Relaxed surfaces of MoV6Se11S3 (R3)

Miller indices refer to the conventional cell with roughly a = 8.7 Å, c = 19.2 Å. A slab's termination, or an adsorbate's site, needn't be the most stable one. Unless it was free, the lattice is the bulk crystal's, which may come from another functional.

A (0001) slab (2 Mo, 6 S, 22 Se and 12 V atoms), relaxed in r2SCAN+D4 with the first 14 atoms held:
42
Lattice="8.7327 0 0 -4.3664 7.5628 0 0 0 24.218" pbc="T T F"
Se 0 0 10.453
Se 3.109 1.061 10.536
Se 6.259 2.162 10.536
Se 0.612 3.243 10.453
Se 3.731 4.34 10.536
Se -1.864 5.411 10.453
Se 1.251 6.471 10.453
Se 6.857 0.37 13.682
Se 1.258 1.439 13.682
Se 4.366 2.521 13.686
Se 4.984 5.753 13.682
S -1.236 3.614 13.829
S 1.855 4.685 13.829
S -0.619 6.827 13.829
Se 0 0 7.286
Se 0.613 3.231 7.284
Se -1.875 5.416 7.284
Se 1.261 6.478 7.284
S 3.13 1.093 7.441
S 6.221 2.164 7.441
S 3.748 4.305 7.441
V 6.848 0.391 8.872
V 1.281 1.436 8.872
Mo 4.366 2.521 8.92
V -1.272 3.582 8.867
V 1.9 4.671 8.867
V 4.97 5.735 8.872
V -0.628 6.873 8.867
V 4.967 0.693 15.264
V -0.631 1.834 15.259
V 2.483 2.915 15.264
V 5.649 3.955 15.264
Mo 0 5.042 15.306
V 3.094 6.1 15.259
V -2.463 7.192 15.259
Se 6.867 0.37 16.844
Se 1.253 1.431 16.844
Se 4.366 2.521 16.85
Se 4.979 5.762 16.844
Se -1.259 3.586 16.932
Se 1.891 4.679 16.932
Se -0.631 6.86 16.932
